Relaxed structures from a DFT study of Hf on Al's site in Al2O3 (C2/m)

They can include metastable forms and reference structures, such as a clean host or a free molecule. Learned potentials proposed many of the starting structures, and made any amorphous part.

A periodic cell (Al75HfO114, charge +1), relaxed in HSE06:
190
Lattice="1.3653 11.6324 -5.4461 -10.4372 5.8162 -5.4461 3.1706 7.2702 10.8922" pbc="T T T"
Al -8.403 17.431 -9.279
O -8.021 11.624 -7.581
O -8.002 14.536 -7.576
O -8.003 17.443 -7.572
Al -5.207 13.081 -7.061
Al -5.214 15.996 -7.061
O -4.264 11.632 -6.765
O -4.278 14.537 -6.777
Al -8.314 13.085 -6.45
Al -2.458 14.509 -6.479
Al -8.316 10.174 -6.448
Al -8.32 15.988 -6.441
O -6.486 10.176 -5.816
O -0.584 11.614 -5.811
O -6.491 13.085 -5.815
O -6.495 15.993 -5.808
O -6.497 18.905 -5.802
O -8.452 8.709 -5.1
O -2.575 10.172 -5.079
O -8.453 11.642 -5.099
O -2.575 13.078 -5.077
O -8.485 14.54 -5.079
O -2.678 15.995 -5.094
Al -6.651 5.815 -4.452
Al -6.632 8.724 -4.464
Al -0.742 10.138 -4.451
Al -6.634 11.63 -4.462
Al -0.738 12.981 -4.462
Al -6.669 14.532 -4.453
Al -6.666 17.455 -4.447
Al -6.651 20.362 -4.444
O -4.807 8.728 -4.128
O 1.096 10.166 -4.124
O -4.807 11.626 -4.123
O 1.109 13.092 -4.111
O -4.835 14.515 -4.126
O -4.833 17.471 -4.126
Al -3.875 7.272 -3.846
Al -3.867 10.176 -3.834
Al -3.875 13.079 -3.833
Al -3.971 15.994 -3.828
O -6.969 4.363 -3.32
O -6.979 7.279 -3.323
O -1.064 8.703 -3.314
O -6.979 10.177 -3.324
O -1.05 11.584 -3.311
O -6.985 13.075 -3.318
O -6.957 15.992 -3.318
O -6.977 18.91 -3.314
O -6.967 21.813 -3.313
O -1.088 14.386 -3.228
O -3.481 4.363 -2.117
O -3.49 7.289 -2.137
O -3.473 10.186 -2.128
O -3.478 13.09 -2.127
O -3.463 15.994 -2.149
O -3.477 18.902 -2.129
Al -0.642 5.827 -1.637
Al -6.583 7.283 -1.615
Al -0.656 8.72 -1.613
Al -6.571 10.185 -1.614
Al -0.658 11.613 -1.602
Al -6.568 13.089 -1.612
Al -6.573 15.995 -1.609
Al -6.564 18.902 -1.612
Al -6.56 21.805 -1.61
Al -0.648 14.497 -1.517
Al -0.647 17.499 -1.519
O 0.257 15.997 -1.389
O 0.251 4.358 -1.288
O -5.649 5.827 -1.332
O 0.281 7.272 -1.317
O -5.637 8.73 -1.325
O 0.28 10.167 -1.317
O -5.632 11.636 -1.326
O 0.291 13.055 -1.292
O -5.631 14.544 -1.329
O -5.629 17.445 -1.328
O -5.626 20.352 -1.322
Al -3.828 5.85 -1.032
Al -3.8 8.744 -1
Al -3.794 11.64 -0.994
Al 2.125 13.071 -0.974
Al -3.796 14.54 -0.993
Al -3.794 17.452 -0.996
Al -3.787 20.357 -0.996
O -1.96 2.837 -0.402
O -1.962 5.886 -0.403
O -1.953 8.741 -0.366
O -7.856 10.183 -0.359
O -1.957 11.641 -0.364
O -7.854 13.095 -0.358
O -1.966 14.543 -0.342
O -1.965 17.45 -0.344
O -3.944 7.28 0.368
O -3.947 10.187 0.364
O 1.956 11.632 0.373
O -3.949 13.091 0.366
O 1.946 14.552 0.369
O -3.949 15.996 0.356
O -3.947 18.9 0.364
O -3.942 21.807 0.363
Al -2.107 7.377 0.984
Al -2.115 10.22 0.995
Al -8.014 11.632 1.001
Al -2.124 13.098 1.011
Al -2.127 15.999 1.014
Al -2.125 18.906 1.006
Hf -2.083 4.363 1.09
O -0.26 7.265 1.333
O -6.177 8.731 1.322
O -0.275 10.194 1.32
O -6.177 11.635 1.323
O -0.279 13.099 1.328
O -6.176 14.54 1.321
O -0.275 15.996 1.303
O -6.178 17.446 1.321
O -0.281 18.893 1.323
O -6.174 20.352 1.322
O -0.095 4.363 1.378
Al 0.778 2.856 1.642
Al 0.776 5.871 1.642
Al -5.246 7.281 1.613
Al 0.66 8.744 1.613
Al -5.241 10.183 1.612
Al 0.66 11.646 1.615
Al -5.241 13.086 1.611
Al 0.664 14.547 1.623
Al -5.241 15.993 1.603
Al 0.663 17.446 1.621
Al -5.241 18.898 1.603
Al -5.231 21.801 1.609
O -2.416 8.773 2.133
O -2.432 11.652 2.136
O -2.437 14.55 2.14
O -2.437 17.45 2.138
O -2.434 20.356 2.127
O -2.454 5.973 2.217
O 1.067 8.735 3.317
O -4.835 10.176 3.316
O 1.067 11.638 3.318
O -4.835 13.081 3.315
O 1.065 14.544 3.322
O -4.851 15.994 3.311
O 1.063 17.441 3.322
O 1.048 20.338 3.308
O 1.083 2.895 3.352
O 1.082 5.834 3.352
Al -2.025 8.75 3.842
Al -2.028 11.644 3.842
Al -2.02 14.542 3.84
Al -2.022 17.446 3.838
O -1.087 10.195 4.131
O -6.989 11.624 4.126
O -1.086 13.091 4.129
O -6.985 14.526 4.128
O -1.086 15.995 4.124
O -1.073 7.307 4.152
Al -5.14 14.531 4.444
Al 0.742 18.886 4.448
Al 0.762 4.365 4.467
Al 0.763 7.292 4.471
Al 0.75 10.189 4.453
Al -5.149 11.627 4.45
Al 0.751 13.088 4.453
Al 0.75 15.989 4.456
O -3.32 8.722 5.08
O 2.577 10.181 5.081
O -3.32 11.632 5.083
O 2.581 13.084 5.079
O -3.312 14.534 5.079
O 2.583 15.988 5.083
O 0.583 5.813 5.816
O 0.594 8.727 5.816
O 0.591 11.633 5.815
O -5.309 13.084 5.811
O 0.593 14.538 5.811
Al 2.424 8.722 6.44
Al -3.481 10.18 6.44
Al 2.422 11.629 6.43
Al 2.426 14.53 6.433
O -1.639 10.177 6.774
O -1.639 13.086 6.776
Al -0.71 8.716 7.046
Al -0.702 11.631 7.057
O 2.105 7.27 7.578
O 2.109 10.177 7.569
O 2.108 13.079 7.567
Al 2.517 7.258 9.278
Al 2.531 10.157 9.256

A periodic cell (Al75HfO114, net moment 1 μB), relaxed in HSE06:
190
Lattice="1.3653 11.6324 -5.4461 -10.4372 5.8162 -5.4461 3.1706 7.2702 10.8922" pbc="T T T"
Al -8.391 17.423 -9.276
O -8.021 11.624 -7.577
O -8.003 14.537 -7.576
O -8 17.446 -7.567
Al -5.204 13.077 -7.066
Al -5.199 15.993 -7.061
O -4.275 11.619 -6.778
O -4.269 14.531 -6.781
Al -2.436 14.501 -6.459
Al -8.331 10.175 -6.441
Al -8.321 13.084 -6.448
Al -8.317 15.994 -6.44
O -6.493 10.172 -5.818
O -0.584 11.588 -5.823
O -6.494 13.082 -5.821
O -6.487 15.994 -5.811
O -6.491 18.902 -5.8
O -8.46 8.711 -5.093
O -2.582 10.156 -5.087
O -8.463 11.639 -5.096
O -2.601 13.036 -5.103
O -8.477 14.55 -5.081
O -2.7 15.994 -5.079
Al -6.646 5.81 -4.455
Al -6.64 8.722 -4.464
Al -0.739 10.125 -4.457
Al -6.641 11.628 -4.465
Al -0.728 12.956 -4.49
Al -6.667 14.531 -4.458
Al -6.664 17.463 -4.449
Al -6.645 20.361 -4.436
O -4.812 8.724 -4.135
O 1.108 10.157 -4.129
O -4.814 11.622 -4.13
O 1.129 13.072 -4.121
O -4.84 14.506 -4.133
O -4.836 17.483 -4.129
Al -3.879 7.27 -3.848
Al -3.873 10.174 -3.843
Al -3.872 13.072 -3.84
Al -3.997 15.994 -3.827
O -6.964 4.357 -3.321
O -6.97 7.27 -3.326
O -1.058 8.696 -3.317
O -6.977 10.177 -3.328
O -1.041 11.547 -3.325
O -6.986 13.077 -3.323
O -1.109 14.218 -3.254
O -6.949 15.995 -3.317
O -6.971 18.91 -3.305
O -6.958 21.817 -3.307
O -3.47 4.361 -2.104
O -3.49 7.292 -2.145
O -9.325 8.711 -2.099
O -3.487 10.188 -2.137
O -3.504 13.087 -2.129
O -3.527 15.994 -2.144
O -3.5 18.906 -2.127
Al -0.67 2.893 -1.599
Al -0.671 5.83 -1.601
Al -6.58 7.277 -1.614
Al -0.647 8.738 -1.618
Al -6.575 10.186 -1.62
Al -0.646 11.652 -1.619
Al -6.58 13.088 -1.614
Al -0.668 14.569 -1.586
Al -6.576 15.996 -1.603
Al -0.668 17.428 -1.588
Al -6.566 18.906 -1.603
Al -6.558 21.809 -1.605
O 0.242 4.362 -1.281
O -5.638 5.825 -1.336
O 0.279 7.278 -1.32
O -5.645 8.733 -1.335
O 0.285 10.189 -1.32
O -5.642 11.637 -1.327
O 0.289 13.102 -1.291
O -5.646 14.54 -1.321
O 0.343 15.999 -1.278
O -5.641 17.449 -1.312
O -5.628 20.357 -1.313
Al -3.804 5.855 -1.013
Al -3.807 8.746 -1.007
Al -3.799 11.641 -0.999
Al 2.117 13.086 -0.975
Al -3.805 14.539 -0.995
Al -3.8 17.452 -0.995
Al -3.785 20.357 -0.998
O -1.978 2.795 -0.373
O -1.979 5.929 -0.375
O -1.95 8.771 -0.382
O -7.845 10.185 -0.351
O -1.953 11.654 -0.377
O -7.855 13.1 -0.352
O -1.97 14.55 -0.356
O -1.97 17.443 -0.358
O -3.968 7.321 0.341
O -3.949 10.204 0.355
O 1.962 11.636 0.376
O -3.951 13.094 0.363
O 1.973 14.543 0.388
O -3.957 15.995 0.362
O -3.949 18.9 0.366
O -3.936 21.802 0.362
Al -2.095 7.403 0.952
Al -2.106 10.237 0.982
Al -8.01 11.639 1.007
Al -2.115 13.108 0.991
Al -2.125 15.998 0.996
Al -2.12 18.898 0.989
Hf -2.168 4.364 1.238
O -0.238 7.285 1.323
O -6.175 8.738 1.325
O -0.263 10.202 1.316
O -6.173 11.64 1.326
O -0.274 13.101 1.33
O -6.176 14.543 1.327
O -0.281 15.995 1.325
O -6.181 17.446 1.33
O -0.283 18.892 1.321
O -6.172 20.348 1.324
O -0.132 4.363 1.399
Al 0.75 2.862 1.642
Al 0.751 5.864 1.642
Al -5.236 7.286 1.608
Al 0.672 8.752 1.618
Al -5.235 10.188 1.608
Al 0.666 11.652 1.618
Al -5.237 13.091 1.611
Al 0.667 14.549 1.615
Al -5.243 15.994 1.611
Al 0.661 17.445 1.609
Al -5.24 18.895 1.609
Al -5.225 21.794 1.609
O -2.407 8.813 2.115
O -2.424 11.664 2.127
O -2.439 14.548 2.132
O -2.443 17.446 2.127
O -2.431 20.352 2.12
O -2.476 6.142 2.19
O 1.111 5.837 3.348
O 1.069 8.736 3.325
O -4.836 10.179 3.314
O 1.066 11.635 3.324
O -4.835 13.085 3.316
O 1.063 14.538 3.321
O -4.85 15.996 3.318
O 1.057 17.435 3.315
O 1.047 20.331 3.303
Al -2.016 8.712 3.823
Al -2.022 11.627 3.833
Al -2.024 14.532 3.831
Al -2.034 17.436 3.828
O -1.088 10.175 4.13
O -6.983 11.627 4.127
O -1.089 13.082 4.128
O -6.986 14.534 4.13
O -1.094 15.987 4.121
O -1.078 7.263 4.151
Al -5.144 11.628 4.449
Al -5.146 14.534 4.448
Al 0.732 18.88 4.442
Al 0.789 4.366 4.474
Al 0.751 7.28 4.472
Al 0.746 10.182 4.461
Al 0.749 13.086 4.457
Al 0.745 15.986 4.451
O -3.316 8.716 5.07
O 2.575 10.183 5.091
O -3.315 11.626 5.077
O 2.578 13.085 5.09
O -3.314 14.531 5.076
O 2.583 15.981 5.082
O 0.606 5.824 5.834
O 0.592 8.728 5.82
O 0.59 11.632 5.823
O -5.3 13.075 5.81
O 0.59 14.533 5.811
Al 2.423 8.725 6.448
Al -3.474 10.174 6.433
Al 2.424 14.521 6.443
Al 2.419 11.627 6.45
O -1.637 10.178 6.775
O -1.637 13.079 6.775
Al -0.714 8.714 7.045
Al -0.698 11.628 7.072
O 2.114 7.274 7.584
O 2.107 10.176 7.586
O 2.106 13.078 7.585
Al 2.524 7.262 9.281

A periodic cell (Al75HfO114, charge -1), relaxed in HSE06:
190
Lattice="1.3653 11.6324 -5.4461 -10.4372 5.8162 -5.4461 3.1706 7.2702 10.8922" pbc="T T T"
Al -8.438 14.538 -9.289
Al -8.423 17.444 -9.298
O -8.014 11.63 -7.589
O -8.042 14.52 -7.596
O -8.04 17.439 -7.598
Al -5.186 13.1 -7.041
Al -5.198 16.005 -7.04
O -4.266 11.632 -6.77
O -4.255 14.553 -6.764
Al -8.322 10.182 -6.454
Al -8.345 15.974 -6.472
Al -8.331 13.083 -6.446
Al -2.422 14.561 -6.419
O -6.555 15.951 -5.878
O -6.557 18.931 -5.878
O -6.492 10.181 -5.824
O -0.605 11.64 -5.81
O -6.493 13.082 -5.819
O -8.481 8.727 -5.094
O -2.59 10.187 -5.073
O -8.478 11.627 -5.091
O -2.589 13.1 -5.062
O -8.492 14.517 -5.101
O -2.561 15.999 -5.098
Al -6.651 8.729 -4.454
Al -0.763 10.18 -4.451
Al -6.643 11.642 -4.461
Al -0.755 13.088 -4.45
Al -6.636 14.553 -4.478
Al -6.739 17.442 -4.506
Al -6.638 20.329 -4.478
Al -6.646 5.827 -4.439
O -4.989 17.441 -4.444
O -4.811 8.744 -4.128
O 1.075 10.178 -4.137
O -4.808 11.67 -4.124
O 1.09 13.08 -4.146
O -4.817 14.619 -4.123
Al -3.877 7.29 -3.828
Al -3.885 10.209 -3.825
Al -3.891 13.162 -3.806
Al -3.859 16.171 -3.795
Al -3.86 18.712 -3.798
O -7.048 15.981 -3.352
O -7.049 18.904 -3.351
O -6.962 4.375 -3.309
O -6.968 7.282 -3.321
O -1.064 8.72 -3.322
O -6.963 10.185 -3.326
O -1.066 11.628 -3.316
O -6.969 13.087 -3.327
O -1.022 14.533 -3.324
O -6.973 21.797 -3.329
O -3.362 15.601 -2.153
O -3.367 19.285 -2.157
O -3.439 4.365 -2.13
O -3.446 7.269 -2.136
O -3.484 10.143 -2.119
O -3.497 12.984 -2.1
Al -6.643 15.952 -1.655
Al -6.641 18.939 -1.655
Al -0.664 5.809 -1.618
Al -6.572 7.258 -1.603
Al -0.673 8.711 -1.613
Al -6.568 10.158 -1.617
Al -0.677 11.62 -1.608
Al -6.573 13.062 -1.621
Al -0.688 14.528 -1.607
Al -6.583 21.829 -1.621
O -5.597 5.818 -1.415
O -5.747 17.446 -1.409
O 0.279 4.36 -1.34
O 0.267 7.26 -1.334
O -5.632 8.71 -1.329
O 0.258 10.165 -1.334
O -5.645 11.609 -1.313
O 0.257 13.074 -1.33
O -5.666 14.527 -1.318
O 0.294 15.953 -1.309
Hf -3.691 17.444 -1.34
O -5.668 20.368 -1.323
Al -3.777 5.815 -0.989
Al -3.794 8.691 -0.973
Al -3.801 11.565 -0.972
Al 2.091 13.089 -1.032
Al -3.806 14.399 -0.929
Al -3.806 20.489 -0.936
O -1.949 2.902 -0.369
O -1.937 5.815 -0.366
O -1.949 8.72 -0.36
O -7.865 10.171 -0.379
O -7.861 13.07 -0.366
O -1.823 17.45 -0.372
O -1.954 11.599 -0.347
O -1.921 14.469 -0.309
O -3.927 7.26 0.347
O 1.92 11.624 0.332
O 1.945 14.548 0.349
O -3.953 10.147 0.386
O -3.954 13.027 0.395
O -3.919 15.875 0.379
O -3.92 19.017 0.378
O -3.956 21.86 0.384
Al -2.112 4.362 0.992
Al -2.105 7.271 0.994
Al -2.102 10.166 1.002
Al -8.017 11.614 0.992
Al -2.091 13.064 1.018
Al -2.107 15.957 1.007
Al -2.109 18.941 1.005
O -0.261 4.36 1.292
O -0.253 7.276 1.315
O -6.186 8.631 1.317
O -0.256 10.173 1.329
O -6.184 11.58 1.326
O -0.254 13.077 1.344
O -6.178 14.513 1.322
O -0.269 15.989 1.344
O -6.144 17.438 1.278
O -0.268 18.916 1.342
O -6.187 20.35 1.307
Al 0.653 2.904 1.589
Al 0.663 5.814 1.599
Al 0.682 8.722 1.614
Al -5.262 10.089 1.633
Al 0.673 11.624 1.621
Al -5.263 13.041 1.622
Al 0.678 14.536 1.612
Al -5.226 15.967 1.591
Al 0.658 17.452 1.617
Al -5.227 18.906 1.59
O -2.324 5.817 2.146
O -2.383 8.728 2.131
O -2.409 11.62 2.144
O -2.431 17.45 2.106
O -2.414 14.518 2.155
O -2.412 20.381 2.152
O 1.047 2.91 3.289
O 1.035 5.813 3.317
O 1.082 8.73 3.326
O -4.863 10.27 3.336
O 1.068 11.631 3.33
O -4.847 13.11 3.319
O 1.062 14.544 3.326
O -4.84 15.999 3.304
O 1.059 17.457 3.324
O 1.061 20.365 3.333
Al -1.888 5.819 3.832
Al -2.042 8.737 3.845
Al -2.033 17.453 3.819
Al -2.028 11.635 3.851
Al -2.021 14.54 3.853
O -1.06 7.313 4.144
O -1.089 10.185 4.136
O -7.015 11.65 4.13
O -1.088 13.086 4.136
O -6.998 14.544 4.117
O -1.095 16.003 4.123
Al -5.154 14.558 4.446
Al 0.756 4.34 4.451
Al 0.764 7.278 4.46
Al 0.739 10.179 4.465
Al -5.162 11.684 4.46
Al 0.74 13.088 4.461
Al 0.742 16.003 4.456
Al 0.738 18.915 4.466
O -3.285 8.794 5.132
O 2.566 10.169 5.088
O -3.319 11.66 5.093
O 2.562 13.095 5.082
O -3.322 14.55 5.082
O 2.566 16.006 5.078
O 0.584 5.816 5.814
O 0.595 8.727 5.826
O 0.595 11.636 5.818
O -5.315 13.1 5.809
O 0.584 14.549 5.815
Al 2.424 8.717 6.444
Al 2.434 11.628 6.434
Al 2.414 14.54 6.438
Al -3.46 10.203 6.463
O -1.621 10.201 6.787
O -1.63 13.102 6.759
Al -0.7 8.739 7.072
Al -0.691 11.654 7.069
O 2.107 7.262 7.573
O 2.125 10.178 7.57
O 2.121 13.077 7.565
Al 2.49 7.283 9.282
Al 2.505 10.182 9.279

A periodic cell (Al75HfO114, charge +1), relaxed in DD-r2SCAN (33.2% exact exchange):
190
Lattice="1.3586 11.5454 -5.41 -10.3475 5.7727 -5.41 3.1359 7.2159 10.82" pbc="T T T"
Al -8.323 17.3 -9.218
O -7.945 11.537 -7.532
O -7.926 14.427 -7.528
O -7.927 17.312 -7.523
Al -5.161 12.982 -7.016
Al -5.169 15.876 -7.015
O -4.223 11.544 -6.723
O -4.236 14.428 -6.735
Al -8.242 10.097 -6.405
Al -8.24 12.986 -6.408
Al -2.431 14.399 -6.437
Al -8.245 15.867 -6.398
O -6.426 10.099 -5.776
O -0.574 11.526 -5.771
O -6.432 12.987 -5.775
O -6.436 15.872 -5.768
O -6.438 18.762 -5.763
O -8.379 8.643 -5.071
O -8.38 11.555 -5.07
O -2.654 15.874 -5.063
O -2.551 10.095 -5.049
O -2.551 12.978 -5.047
O -8.413 14.431 -5.048
Al -6.594 5.771 -4.424
Al -6.575 8.658 -4.437
Al -0.734 10.06 -4.424
Al -6.576 11.542 -4.435
Al -0.729 12.881 -4.432
Al -6.612 14.423 -4.425
Al -6.609 17.324 -4.418
Al -6.595 20.209 -4.417
O -4.765 8.662 -4.1
O 1.09 10.089 -4.096
O -4.765 11.538 -4.095
O 1.103 12.994 -4.083
O -4.793 14.405 -4.097
O -4.791 17.34 -4.098
Al -3.837 7.217 -3.821
Al -3.829 10.099 -3.81
Al -3.838 12.98 -3.808
Al -3.933 15.873 -3.805
O -6.914 4.329 -3.299
O -6.924 7.224 -3.302
O -1.057 8.637 -3.293
O -6.925 10.101 -3.303
O -1.043 11.495 -3.29
O -6.93 12.976 -3.297
O -6.902 15.872 -3.297
O -6.922 18.768 -3.293
O -6.912 21.65 -3.292
O -1.082 14.272 -3.206
O -3.446 4.33 -2.104
O -3.455 7.234 -2.124
O -3.439 10.11 -2.115
O -3.444 12.991 -2.115
O -3.427 15.874 -2.137
O -3.443 18.761 -2.117
Al -0.639 5.783 -1.627
Al -6.532 7.227 -1.605
Al -0.653 8.655 -1.604
Al -6.519 10.108 -1.605
Al -0.655 11.525 -1.592
Al -6.516 12.99 -1.603
Al -6.522 15.875 -1.599
Al -6.512 18.76 -1.603
Al -6.508 21.641 -1.6
Al -0.644 14.386 -1.508
Al -0.643 17.369 -1.51
O 0.256 15.877 -1.386
O 0.25 4.324 -1.282
O -5.601 5.782 -1.326
O 0.281 7.217 -1.312
O -5.59 8.665 -1.32
O 0.28 10.09 -1.311
O -5.585 11.548 -1.32
O 0.291 12.956 -1.285
O -5.583 14.435 -1.324
O -5.581 17.313 -1.322
O -5.579 20.2 -1.315
Al -3.794 5.806 -1.026
Al -3.768 8.678 -0.994
Al -3.761 11.552 -0.987
Al 2.109 12.972 -0.968
Al -3.762 14.431 -0.988
Al -3.76 17.321 -0.991
Al -3.754 20.205 -0.99
O -1.943 2.814 -0.397
O -1.945 5.843 -0.398
O -1.936 8.676 -0.363
O -7.791 10.106 -0.356
O -1.94 11.554 -0.36
O -7.788 12.996 -0.354
O -1.948 14.433 -0.339
O -1.948 17.319 -0.341
O -3.914 7.227 0.362
O -3.916 10.111 0.359
O 1.939 11.544 0.368
O -3.918 12.993 0.361
O 1.928 14.443 0.363
O -3.918 15.876 0.35
O -3.916 18.758 0.358
O -3.911 21.643 0.358
Al -2.092 7.322 0.976
Al -2.1 10.144 0.987
Al -7.951 11.545 0.992
Al -2.109 13 1.003
Al -2.112 15.879 1.005
Al -2.11 18.764 0.998
Hf -2.065 4.33 1.085
O -0.258 7.21 1.325
O -6.129 8.666 1.314
O -0.275 10.118 1.312
O -6.129 11.547 1.315
O -0.279 13.001 1.32
O -6.127 14.431 1.313
O -0.274 15.876 1.295
O -6.13 17.315 1.313
O -0.281 18.751 1.315
O -6.126 20.199 1.314
O -0.088 4.33 1.37
Al 0.777 2.832 1.63
Al 0.775 5.828 1.631
Al -5.202 7.226 1.601
Al 0.656 8.679 1.602
Al -5.197 10.107 1.6
Al 0.656 11.559 1.604
Al -5.197 12.988 1.599
Al 0.66 14.438 1.612
Al -5.196 15.873 1.591
Al 0.659 17.316 1.609
Al -5.196 18.756 1.592
Al -5.186 21.637 1.597
O -2.402 8.709 2.118
O -2.418 11.564 2.121
O -2.423 14.441 2.125
O -2.423 17.319 2.123
O -2.421 20.204 2.113
O -2.441 5.933 2.203
O 1.077 2.872 3.329
O 1.075 5.79 3.33
O 1.06 8.67 3.294
O -4.793 10.1 3.292
O 1.06 11.551 3.295
O -4.794 12.983 3.291
O 1.058 14.434 3.299
O -4.81 15.874 3.287
O 1.056 17.31 3.298
O 1.041 20.186 3.285
Al -2.015 8.684 3.816
Al -2.017 11.556 3.815
Al -2.009 14.432 3.813
Al -2.012 17.315 3.811
O -1.066 7.253 4.123
O -1.081 10.119 4.101
O -6.934 11.536 4.095
O -1.079 12.992 4.098
O -6.93 14.416 4.097
O -1.079 15.875 4.093
Al 0.752 4.332 4.436
Al 0.754 7.238 4.441
Al 0.741 10.112 4.423
Al -5.109 11.54 4.42
Al 0.743 12.989 4.423
Al -5.1 14.421 4.413
Al 0.742 15.868 4.426
Al 0.734 18.744 4.418
O -3.296 8.657 5.048
O 2.553 10.104 5.049
O 2.558 12.986 5.047
O -3.287 14.425 5.046
O -3.296 11.545 5.05
O 2.559 15.867 5.051
O 0.572 5.769 5.774
O 0.584 8.662 5.775
O 0.581 11.546 5.773
O -5.271 12.986 5.77
O 0.582 14.428 5.77
Al 2.398 8.656 6.396
Al -3.459 10.103 6.396
Al 2.396 11.541 6.386
Al 2.4 14.42 6.389
O -1.632 10.1 6.73
O -1.632 12.987 6.732
Al -0.707 8.651 6.998
Al -0.699 11.543 7.009
O 2.077 7.215 7.527
O 2.081 10.1 7.518
O 2.08 12.981 7.517
Al 2.486 7.202 9.216
Al 2.5 10.079 9.195

A periodic cell (Al75HfO114, net moment 1 μB), relaxed in DD-r2SCAN (33.2% exact exchange):
190
Lattice="1.3586 11.5454 -5.41 -10.3475 5.7727 -5.41 3.1359 7.2159 10.82" pbc="T T T"
Al -8.313 17.293 -9.214
O -7.945 11.537 -7.527
O -7.926 14.428 -7.526
O -7.923 17.315 -7.518
Al -5.158 12.979 -7.019
Al -5.154 15.874 -7.014
O -4.234 11.532 -6.735
O -4.228 14.422 -6.738
Al -8.257 10.099 -6.398
Al -8.247 12.986 -6.405
Al -2.411 14.392 -6.414
Al -8.243 15.874 -6.396
O -6.434 10.096 -5.778
O -0.574 11.5 -5.781
O -6.435 12.985 -5.78
O -6.428 15.874 -5.77
O -6.432 18.761 -5.759
O -8.387 8.644 -5.062
O -2.558 10.079 -5.056
O -8.39 11.553 -5.065
O -2.578 12.937 -5.071
O -2.679 15.874 -5.05
O -8.406 14.441 -5.049
Al -0.722 12.86 -4.457
Al -6.59 5.767 -4.426
Al -6.583 8.657 -4.436
Al -0.731 10.048 -4.428
Al -6.583 11.541 -4.436
Al -6.611 14.422 -4.428
Al -6.607 17.333 -4.419
Al -6.589 20.21 -4.407
O -4.771 8.659 -4.105
O 1.101 10.081 -4.1
O -4.773 11.535 -4.1
O 1.121 12.975 -4.091
O -4.799 14.397 -4.103
O -4.794 17.353 -4.099
Al -3.842 7.216 -3.822
Al -3.835 10.098 -3.818
Al -3.835 12.974 -3.814
Al -3.96 15.874 -3.804
O -6.909 4.325 -3.299
O -6.916 7.217 -3.303
O -1.052 8.631 -3.295
O -6.923 10.101 -3.306
O -1.035 11.458 -3.302
O -6.931 12.979 -3.3
O -6.895 15.875 -3.295
O -6.917 18.769 -3.283
O -6.903 21.654 -3.285
O -1.107 14.104 -3.224
O -3.434 4.329 -2.09
O -3.456 7.238 -2.131
O -9.246 8.646 -2.084
O -3.452 10.113 -2.123
O -3.473 12.988 -2.115
O -3.487 15.875 -2.133
O -3.468 18.767 -2.112
Al -0.667 2.871 -1.588
Al -0.668 5.788 -1.589
Al -6.528 7.223 -1.604
Al -0.644 8.672 -1.607
Al -6.525 10.11 -1.609
Al -0.644 11.562 -1.608
Al -6.527 12.99 -1.604
Al -0.66 14.451 -1.574
Al -6.526 15.877 -1.592
Al -0.66 17.308 -1.576
Al -6.514 18.765 -1.592
Al -6.507 21.647 -1.594
O 0.24 4.329 -1.274
O -5.591 5.781 -1.329
O 0.279 7.224 -1.313
O -5.597 8.669 -1.328
O 0.285 10.111 -1.313
O -5.596 11.55 -1.32
O 0.291 12.998 -1.281
O -5.598 14.433 -1.315
O 0.333 15.879 -1.275
O -5.593 17.318 -1.306
O -5.581 20.206 -1.306
Al -3.772 5.811 -1.005
Al -3.775 8.681 -1
Al -3.768 11.554 -0.992
Al 2.103 12.987 -0.968
Al -3.771 14.431 -0.989
Al -3.767 17.322 -0.989
Al -3.754 20.206 -0.991
O -1.961 2.768 -0.368
O -1.962 5.891 -0.369
O -1.934 8.706 -0.377
O -1.936 11.568 -0.372
O -1.951 14.443 -0.354
O -1.951 17.312 -0.356
O -7.781 10.109 -0.347
O -7.789 13.002 -0.347
O -3.938 7.269 0.337
O -3.919 10.129 0.35
O 1.944 11.549 0.372
O -3.92 12.998 0.359
O 1.953 14.436 0.382
O -3.926 15.876 0.355
O -3.918 18.759 0.361
O -3.906 21.639 0.357
Al -2.082 7.348 0.949
Al -2.092 10.161 0.974
Al -7.947 11.552 1
Al -2.101 13.01 0.983
Al -2.109 15.879 0.988
Al -2.105 18.757 0.982
Hf -2.148 4.331 1.229
O -0.239 7.231 1.317
O -6.127 8.673 1.318
O -0.263 10.127 1.309
O -6.125 11.553 1.319
O -0.275 13.004 1.323
O -6.127 14.434 1.32
O -0.28 15.876 1.317
O -6.132 17.315 1.323
O -0.283 18.751 1.314
O -6.124 20.196 1.317
O -0.124 4.331 1.391
Al 0.749 2.84 1.632
Al 0.749 5.822 1.632
Al -5.191 7.232 1.598
Al 0.668 8.688 1.607
Al -5.191 10.112 1.597
Al 0.662 11.566 1.607
Al -5.193 12.994 1.6
Al 0.663 14.441 1.605
Al -5.198 15.875 1.599
Al 0.657 17.315 1.599
Al -5.195 18.753 1.598
Al -5.181 21.631 1.599
O -2.394 8.75 2.102
O -2.411 11.577 2.113
O -2.425 14.441 2.117
O -2.429 17.315 2.112
O -2.417 20.2 2.107
O -2.467 6.104 2.184
O 1.1 5.793 3.327
O 1.063 8.672 3.302
O -4.795 10.104 3.292
O 1.059 11.549 3.302
O -4.794 12.987 3.293
O 1.056 14.429 3.299
O -4.809 15.877 3.295
O 1.05 17.305 3.293
O 1.039 20.179 3.28
Al -2.007 8.65 3.798
Al -2.013 11.542 3.808
Al -2.014 14.424 3.805
Al -2.024 17.306 3.802
O -1.069 7.215 4.125
O -1.082 10.101 4.101
O -6.929 11.54 4.098
O -1.083 12.985 4.099
O -6.931 14.424 4.1
O -1.088 15.868 4.091
Al 0.776 4.334 4.445
Al 0.744 7.227 4.444
Al 0.737 10.107 4.432
Al -5.105 11.542 4.42
Al 0.74 12.988 4.428
Al -5.106 14.426 4.418
Al 0.736 15.866 4.422
Al 0.724 18.738 4.413
O -3.293 8.651 5.039
O -3.292 11.54 5.046
O -3.29 14.423 5.044
O 2.55 10.107 5.061
O 2.554 12.987 5.058
O 2.558 15.861 5.051
O 0.594 5.78 5.793
O 0.582 8.663 5.78
O 0.579 11.545 5.782
O -5.263 12.977 5.769
O 0.579 14.424 5.771
Al 2.396 8.66 6.406
Al -3.453 10.098 6.391
Al 2.393 11.54 6.408
Al 2.398 14.412 6.4
O -1.63 10.102 6.732
O -1.63 12.981 6.732
Al -0.711 8.649 6.999
Al -0.695 11.542 7.026
O 2.085 7.22 7.534
O 2.079 10.1 7.537
O 2.078 12.981 7.535
Al 2.492 7.208 9.22
